Relaxed crystal structures

CaBiO2Br (P21/m), relaxed in r2SCAN:
{"group": "P2_1/m", "cell": {"a": 7.803, "b": 4.132, "c": 6.755, "beta": 104.6}, "sites": [["Bi", "2e", 0.9055, 0.25, 0.1665], ["Ca", "2e", 0.4188, 0.25, 0.1619], ["O", "2e", 0.1003, 0.25, 0.9761], ["O", "2e", 0.6433, 0.25, -0.0103], ["Br", "2e", 0.3074, 0.25, 0.5558]]}

BiCdO2Br (P21/m), relaxed in r2SCAN:
{"group": "P2_1/m", "cell": {"a": 7.667, "b": 4.176, "c": 6.436, "beta": 100.32}, "sites": [["Bi", "2e", 0.9017, 0.25, 0.1783], ["Cd", "2e", 0.4025, 0.25, 0.1492], ["O", "2e", 0.0954, 0.25, 0.9608], ["O", "2e", 0.6445, 0.25, 0.9895], ["Br", "2e", 0.3043, 0.25, 0.5302]]}

BiMgO2Br (P21/m), relaxed in r2SCAN:
{"group": "P2_1/m", "cell": {"a": 7.374, "b": 4.063, "c": 6.575, "beta": 89.55}, "sites": [["Bi", "2e", 0.8811, 0.25, 0.1915], ["Mg", "2e", 0.3684, 0.25, 0.0761], ["O", "2e", 0.1119, 0.25, 0.9602], ["O", "2e", 0.6347, 0.25, 1.0195], ["Br", "2e", 0.2781, 0.25, 0.4567]]}

BiB2O4Br (P-1), relaxed in r2SCAN:
{"group": "P-1", "cell": {"a": 4.348, "b": 6.781, "c": 8.353, "alpha": 99.22, "beta": 89.2, "gamma": 76.08}, "sites": [["Bi", "2i", 0.9034, 0.9581, 0.2177], ["B", "2i", 0.3761, 0.5692, 0.1822], ["B", "2i", 0.9485, 0.3665, 0.1387], ["O", "2i", 1.0736, 0.5362, 0.1663], ["O", "2i", 0.6256, 0.4002, 0.1708], ["O", "2i", 0.3877, 0.7682, 0.1989], ["O", "2i", 0.1067, 0.1698, 0.0768], ["Br", "2i", 0.153, 0.2147, 0.4586]]}

La2BiO3Br3 (C2/m), relaxed in r2SCAN:
{"group": "C2/m", "cell": {"a": 17.174, "b": 5.723, "c": 8.191, "beta": 90.1}, "sites": [["Bi", "4i", 0.085, 0, 0.1312], ["La", "4i", 0.4183, 0, 0.163], ["La", "4i", 0.7472, 0, 0.1565], ["O", "4g", 0, 0.2408, 0], ["O", "8j", 0.1649, 0.2463, -0.0034], ["Br", "4i", 0.2538, 0, 0.3428], ["Br", "4i", 0.5829, 0, 0.3434], ["Br", "4i", 0.9123, 0, 0.3455]]}

La2BiO3Br3 (P21/m), relaxed in r2SCAN:
{"group": "P2_1/m", "cell": {"a": 12.105, "b": 4.057, "c": 8.222, "beta": 90.04}, "sites": [["Bi", "2e", 0.0836, 0.25, 0.1395], ["La", "2e", 0.4132, 0.25, 0.1474], ["La", "2e", 0.7531, 0.25, 0.1622], ["O", "2e", 0.2393, 0.25, -0.0045], ["O", "2e", 0.5868, 0.25, 0.0065], ["O", "2e", 0.9245, 0.25, -0.0045], ["Br", "2e", 0.2567, 0.75, 0.3416], ["Br", "2e", 0.5818, 0.75, 0.3408], ["Br", "2e", 0.9111, 0.75, 0.3462]]}

Y2BiO3Br3 (C2/m), relaxed in r2SCAN:
{"group": "C2/m", "cell": {"a": 16.377, "b": 5.482, "c": 8.592, "beta": 89.93}, "sites": [["Bi", "4i", 0.0841, 0, 0.1372], ["Y", "4i", 0.4159, 0, 0.1363], ["Y", "4i", 0.7495, 0, 0.1346], ["O", "4g", 0, 0.2496, 0], ["O", "8j", 0.1667, 0.2498, -0.0005], ["Br", "4i", 0.2584, 0, 0.3232], ["Br", "4i", 0.5823, 0, 0.3279], ["Br", "4i", 0.9076, 0, 0.3245]]}

Y2BiO3Br3 (C2/m), relaxed in r2SCAN:
{"group": "C2/m", "cell": {"a": 6.745, "b": 11.678, "c": 10.458, "beta": 102.5}, "sites": [["Bi", "4i", 0.2184, 0, 0.1448], ["Y", "8j", 0.2121, 0.3322, 0.1389], ["O", "4i", 0.8486, 0, 0.0804], ["O", "8j", 0.8661, 0.3285, 0.0832], ["Br", "4i", 0.6232, 0, 0.33], ["Br", "8j", 0.6036, 0.3279, 0.3301]]}

La2BiO3Br3 (Pmmn), relaxed in r2SCAN:
{"group": "Pmmn", "origin": 2, "cell": {"a": 12.137, "b": 4.059, "c": 8.123}, "sites": [["Bi", "2a", 0.25, 0.25, 0.1281], ["La", "4f", 0.5793, 0.25, 0.1629], ["O", "4f", 0.4131, 0.25, 0.9954], ["O", "2b", 0.75, 0.25, 0.007], ["Br", "4f", 0.5804, 0.25, 0.6547], ["Br", "2a", 0.25, 0.25, 0.6525]]}

La2BiO3Br3 (Cmme), relaxed in r2SCAN:
{"group": "Cmme", "cell": {"a": 5.719, "b": 17.17, "c": 8.221}, "sites": [["La", "8m", 0, 0.0831, 0.1559], ["Bi", "4g", 0, 0.25, 0.8635], ["O", "4a", 0.25, 0, 0], ["O", "8j", 0.25, 0.17, 0], ["Br", "4g", 0, 0.25, 0.342], ["Br", "8m", 0, 0.0809, 0.6575]]}

Ac2BiO3Br3 (C2/m), relaxed in r2SCAN:
{"group": "C2/m", "cell": {"a": 17.691, "b": 5.9, "c": 7.985, "beta": 90.14}, "sites": [["Bi", "4i", 0.0855, 0, 0.1248], ["Ac", "4i", 0.4197, 0, 0.1789], ["Ac", "4i", 0.7463, 0, 0.1693], ["O", "4g", 0, 0.236, 0], ["O", "8j", 0.1636, 0.2439, -0.0047], ["Br", "4i", 0.2521, 0, 0.354], ["Br", "4i", 0.5835, 0, 0.3564], ["Br", "4i", 0.9135, 0, 0.3558]]}

Ac2BiO3Br3 (P21/m), relaxed in r2SCAN:
{"group": "P2_1/m", "cell": {"a": 12.432, "b": 4.199, "c": 7.943, "beta": 89.99}, "sites": [["Bi", "2e", 0.0825, 0.25, 0.138], ["Ac", "2e", 0.4112, 0.25, 0.1582], ["Ac", "2e", 0.7566, 0.25, 0.1794], ["O", "2e", 0.2345, 0.25, -0.0066], ["O", "2e", 0.5884, 0.25, 0.0081], ["O", "2e", 0.9273, 0.25, -0.0061], ["Br", "2e", 0.2506, 0.75, 0.3548], ["Br", "2e", 0.5816, 0.75, 0.3554], ["Br", "2e", 0.9186, 0.75, 0.3554]]}
